Relaxed surfaces of Hf5Sc2Ga2O16 (C2/m)

Miller indices refer to the conventional cell with roughly a = 18.5 Å, b = 3.2 Å, c = 10.8 Å, beta = 102.0°. A slab's termination, or an adsorbate's site, needn't be the most stable one. Unless it was free, the lattice is the bulk crystal's, which may come from another functional.

A (001) slab (2 Ga, 5 Hf, 16 O and 2 Sc atoms), relaxed in r2SCAN:
25
Lattice="3.2034 0 0 -1.6017 9.3043 0 0 0 24.4483" pbc="T T F"
O 1.602 8.588 7.583
O 1.602 1.719 8.286
O 1.602 4.318 8.47
Hf 0 2.925 8.675
Hf 0 8.878 8.688
O 0 6.767 9.224
Ga 1.602 5.895 9.477
O 1.602 9.247 10.138
O 0 3.074 10.562
O 1.602 5.411 11.294
Sc 1.602 3.263 11.905
Hf 0 0 12.224
O 1.602 1.337 12.25
O 0 7.968 12.198
Sc 0 6.041 12.543
O 0 3.893 13.155
O 1.602 6.23 13.887
O 0 0.057 14.31
Ga 0 3.41 14.972
O 1.602 2.537 15.224
Hf 1.602 0.426 15.76
Hf 1.602 6.379 15.773
O 0 4.986 15.979
O 0 7.585 16.162
O 0 0.716 16.865

A (100) slab (4 Ga, 10 Hf, 32 O and 4 Sc atoms), relaxed in r2SCAN:
50
Lattice="3.2034 0 0 0 10.8625 0 0 0 31.9522" pbc="T T F"
O 0 0.165 7.725
O 1.602 5.993 8.018
O 0 8.491 8.349
Sc 1.602 9.745 8.284
Ga 0 1.794 8.426
O 1.602 2.7 8.408
Hf 0 6.564 8.991
O 0 4.617 10.028
O 1.602 10.464 10.153
Hf 1.602 3.508 10.441
O 0 1.992 10.484
O 1.602 7.028 10.495
Hf 0 0 11.434
O 0 8.931 12.105
O 1.602 3.992 12.401
Hf 1.602 7.59 12.377
O 1.602 0.516 12.629
O 0 6.391 13.014
Hf 0 4.408 13.721
O 0 2.456 14.206
O 1.602 8.47 14.43
Sc 1.602 1.239 14.557
O 1.602 4.667 15.034
Ga 0 8.983 15.203
O 0 10.843 15.322
O 1.602 2.021 16.63
Ga 1.602 3.881 16.75
O 0 8.197 16.918
Sc 0 0.763 17.395
O 0 4.394 17.523
O 1.602 10.408 17.746
Hf 1.602 8.456 18.231
O 1.602 6.473 18.939
O 0 1.485 19.323
Hf 0 5.274 19.575
O 0 8.872 19.551
O 1.602 3.933 19.847
Hf 1.602 2.001 20.519
O 1.602 0.009 21.468
O 0 5.836 21.457
Hf 0 9.356 21.511
O 0 2.4 21.799
O 1.602 8.247 21.924
Hf 1.602 6.3 22.961
Ga 1.602 0.208 23.526
O 0 10.164 23.544
O 1.602 4.373 23.603
Sc 0 3.119 23.668
O 0 6.872 23.934
O 1.602 1.836 24.227

A (60-1) slab (8 Ga, 20 Hf, 64 O and 8 Sc atoms), relaxed in r2SCAN:
100
Lattice="3.2034 0 0 1.6017 31.9072 0 0 0 27.4167" pbc="T T F"
O 3.203 7.204 7.224
O 3.203 0.22 7.68
Hf 1.602 7.297 8.338
O 1.602 9.391 8.436
O 1.602 19.509 8.423
O 1.602 5.085 8.539
O 1.602 12.048 8.502
O 1.602 26.842 8.498
Sc 3.203 10.616 8.661
Hf 1.602 0.289 8.818
O 1.602 2.499 8.791
Hf 3.203 3.825 8.937
O 3.203 23.895 8.877
O 3.203 29.931 9.036
Ga 3.203 19.652 9.186
Hf 3.203 25.896 9.401
Ga 1.602 13.431 9.612
Hf 1.602 28.763 9.608
Sc 1.602 22.877 9.682
O 3.203 7.338 9.926
O 3.203 14.34 9.851
O 3.203 21.435 9.966
O 3.203 0.361 10.314
O 3.203 27.66 10.421
O 3.203 10.961 10.653
O 3.203 18.302 10.662
O 1.602 25.195 10.656
O 3.203 4.145 10.873
O 1.602 29.482 11.529
O 1.602 13.203 11.702
O 1.602 22.786 11.791
Hf 3.203 7.492 11.872
O 1.602 15.917 11.871
Hf 1.602 18.115 11.925
O 1.602 8.894 12.015
Hf 1.602 10.918 11.983
Hf 3.203 14.638 12.029
Sc 3.203 21.351 12.103
Sc 3.203 0.786 12.248
O 1.602 2.14 12.228
O 1.602 6.226 12.185
O 1.602 20.081 12.155
Hf 1.602 4.098 12.259
Ga 1.602 24.562 12.414
Ga 3.203 29.69 12.422
O 3.203 31.433 12.915
O 3.203 11.056 13.27
O 3.203 24.879 13.263
O 3.203 17.96 13.372
O 3.203 4.101 13.589
O 3.203 28.476 13.828
O 3.203 14.616 14.045
O 3.203 21.52 14.147
O 3.203 7.697 14.154
O 3.203 1.144 14.502
Ga 3.203 2.887 14.995
Ga 1.602 8.014 15.002
O 1.602 26.35 15.232
Hf 1.602 28.478 15.157
O 1.602 30.436 15.188
Sc 3.203 31.79 15.169
Sc 3.203 11.225 15.314
O 1.602 12.495 15.262
Hf 3.203 17.938 15.388
Hf 1.602 21.658 15.434
O 1.602 23.682 15.402
Hf 1.602 14.461 15.492
O 1.602 16.659 15.546
Hf 3.203 25.084 15.544
O 1.602 9.79 15.626
O 1.602 19.373 15.715
O 1.602 3.094 15.887
O 3.203 28.432 16.544
O 1.602 7.381 16.761
O 3.203 14.274 16.755
O 3.203 21.615 16.764
O 3.203 4.916 16.996
O 1.602 0.307 17.103
O 3.203 11.141 17.451
O 3.203 25.238 17.491
O 3.203 18.236 17.565
Sc 1.602 9.699 17.734
Hf 1.602 3.813 17.809
Ga 1.602 19.145 17.805
Hf 3.203 6.68 18.016
Ga 3.203 12.924 18.23
O 3.203 2.645 18.381
O 3.203 8.681 18.54
Hf 3.203 28.751 18.48
Hf 3.203 0.38 18.599
O 1.602 30.077 18.626
Sc 3.203 21.96 18.756
O 1.602 5.734 18.919
O 1.602 20.528 18.915
O 1.602 27.491 18.878
O 1.602 13.067 18.994
O 1.602 23.185 18.981
Hf 1.602 25.28 19.079
O 1.602 0.449 19.737
O 3.203 25.372 20.193

A (40-1) slab (6 Ga, 15 Hf, 48 O and 6 Sc atoms), relaxed in r2SCAN:
75
Lattice="3.2034 0 0 1.6017 21.7159 0 0 0 29.6235" pbc="T T F"
O 3.203 8.604 7.57
O 3.203 15.439 8.239
Ga 1.602 8.591 8.361
O 1.602 12.867 8.793
O 1.602 0.149 8.888
Sc 3.203 11.665 9.182
Hf 1.602 14.883 9.243
O 1.602 10.257 9.355
O 1.602 7.182 9.707
O 1.602 19.513 9.859
O 1.602 16.951 10.038
Hf 1.602 21.683 10.012
Hf 3.203 18.203 10.125
O 3.203 2.133 10.409
O 3.203 4.707 10.53
O 3.203 14.433 10.704
Hf 1.602 3.387 10.767
Hf 3.203 6.853 10.969
O 3.203 11.577 11.252
O 3.203 8.802 11.435
Sc 1.602 10.066 11.492
O 3.203 21.471 11.509
Ga 3.203 13.269 12.089
O 3.203 18.264 12.13
O 1.602 6.464 12.321
O 1.602 3.304 12.727
O 1.602 13.353 13.082
Ga 1.602 18.435 13.111
O 1.602 10.134 13.527
Sc 3.203 21.5 13.47
O 3.203 1.088 13.764
O 1.602 20.081 13.831
Hf 3.203 3.053 14.095
O 1.602 16.964 14.219
O 3.203 5.104 14.414
Hf 1.602 6.469 14.39
O 3.203 7.772 14.485
Hf 3.203 9.866 14.812
O 3.203 11.959 15.138
Hf 1.602 13.263 15.234
O 3.203 14.628 15.21
O 1.602 2.768 15.405
Hf 3.203 16.679 15.529
O 3.203 21.367 15.792
O 3.203 18.644 15.86
O 1.602 9.598 16.097
Sc 1.602 19.948 16.154
Ga 1.602 1.296 16.513
O 1.602 6.379 16.541
O 1.602 16.428 16.897
O 1.602 13.267 17.303
O 3.203 1.468 17.494
Ga 3.203 6.463 17.534
Sc 1.602 9.666 18.131
O 1.602 19.977 18.115
O 3.203 10.93 18.189
O 3.203 8.155 18.372
Hf 3.203 12.879 18.654
O 3.203 5.299 18.919
Hf 1.602 16.345 18.857
O 3.203 15.025 19.094
O 3.203 17.598 19.214
Hf 3.203 1.529 19.498
O 1.602 2.781 19.586
Hf 3.203 19.765 19.611
O 1.602 0.219 19.765
O 1.602 12.55 19.917
O 1.602 9.475 20.268
Hf 1.602 4.849 20.381
Sc 3.203 8.067 20.441
O 1.602 19.583 20.735
O 1.602 6.865 20.83
Ga 1.602 11.141 21.262
O 3.203 4.293 21.385
O 3.203 11.128 22.053
